Relaxed structures: C2/c Pd5B2(100) on F-43m BeTe(110)

4 cells of Pd5B2(100) on 5 of BeTe(110), with [001] along [001]; the film is strained by +3.1% and +0.5% in the plane and −1.4% along its normal. The learned potential PET-MAD placed the film on the substrate, for up to three pairs of terminations. DFT then relaxed up to 6 Å on each side of the interface, with the rest of the substrate held and the rest of the film rigid, and the same atoms of each slab alone.

The strained slab of C2/c Pd5B2(100) alone (32 B and 80 Pd atoms), relaxed in r2SCAN+rVV10:
112
Lattice="0 5.6448 0 -19.9575 0 0 0 0 25.6" pbc="T T F"
Pd -18.327 2.756 7.233
Pd -13.34 2.755 7.234
Pd -8.349 2.755 7.233
Pd -3.361 2.755 7.234
Pd -17.285 5.578 7.235
Pd -12.298 5.578 7.234
Pd -7.307 5.578 7.234
Pd -2.319 5.578 7.234
B -16.51 1.85 7.642
B -11.522 1.85 7.64
B -6.531 1.85 7.641
B -1.544 1.85 7.64
B -19.103 4.672 7.64
B -14.115 4.672 7.641
B -9.124 4.672 7.639
B -4.136 4.672 7.64
Pd -19.895 0.781 8.435
Pd -14.905 0.78 8.44
Pd -9.916 0.78 8.436
Pd -4.926 0.78 8.438
Pd -15.721 3.603 8.438
Pd -10.731 3.604 8.434
Pd -5.742 3.603 8.437
Pd -0.752 3.604 8.435
Pd -17.404 1.617 9.59
Pd -12.413 1.618 9.591
Pd -7.424 1.616 9.59
Pd -2.434 1.617 9.59
Pd -18.216 4.439 9.592
Pd -13.225 4.438 9.592
Pd -8.237 4.438 9.592
Pd -3.247 4.438 9.592
B -18.842 0.391 10.885
B -13.852 0.393 10.878
B -8.863 0.392 10.882
B -3.873 0.392 10.882
B -16.783 3.214 10.886
B -11.793 3.213 10.892
B -6.804 3.213 10.888
B -1.815 3.213 10.889
Pd -19.841 2.34 10.959
Pd -14.852 2.34 10.961
Pd -9.861 2.34 10.959
Pd -4.873 2.34 10.96
Pd -15.783 5.162 10.963
Pd -10.794 5.162 10.962
Pd -5.804 5.162 10.962
Pd -0.816 5.162 10.961
Pd -17.465 1.507 12.225
Pd -12.476 1.507 12.225
Pd -7.486 1.507 12.225
Pd -2.497 1.507 12.225
Pd -18.163 4.327 12.228
Pd -13.174 4.327 12.228
Pd -8.185 4.327 12.228
Pd -3.195 4.327 12.228
Pd -19.852 0.716 13.414
Pd -14.863 0.716 13.414
Pd -9.873 0.716 13.414
Pd -4.884 0.716 13.414
Pd -15.775 3.538 13.414
Pd -10.786 3.538 13.414
Pd -5.796 3.538 13.414
Pd -0.807 3.538 13.414
B -18.84 2.624 13.699
B -13.851 2.624 13.699
B -8.861 2.624 13.699
B -3.872 2.624 13.699
B -16.79 5.447 13.692
B -11.801 5.447 13.692
B -6.811 5.447 13.692
B -1.822 5.447 13.692
Pd -17.516 1.385 14.912
Pd -12.526 1.385 14.912
Pd -7.537 1.385 14.912
Pd -2.547 1.385 14.912
Pd -18.108 4.209 14.913
Pd -13.119 4.209 14.913
Pd -8.129 4.209 14.913
Pd -3.14 4.209 14.913
Pd -15.034 2.349 15.76
Pd -10.044 2.349 15.76
Pd -5.055 2.349 15.76
Pd -0.066 2.349 15.76
Pd -15.598 5.173 15.761
Pd -10.608 5.173 15.761
Pd -5.619 5.173 15.761
Pd -0.629 5.173 15.761
B -16.273 1.015 17.129
B -11.283 1.015 17.129
B -6.294 1.015 17.129
B -1.305 1.015 17.129
B -19.357 3.838 17.128
B -14.368 3.838 17.128
B -9.378 3.838 17.128
B -4.389 3.838 17.128
Pd -18.189 0.116 17.329
Pd -13.2 0.116 17.329
Pd -8.211 0.116 17.329
Pd -3.221 0.116 17.329
Pd -17.44 2.938 17.329
Pd -12.45 2.938 17.329
Pd -7.461 2.938 17.329
Pd -2.472 2.938 17.329
Pd -14.982 2.079 18.378
Pd -9.993 2.079 18.378
Pd -5.003 2.079 18.378
Pd -0.014 2.079 18.378
Pd -15.662 4.902 18.38
Pd -10.672 4.902 18.38
Pd -5.683 4.902 18.38
Pd -0.694 4.902 18.38
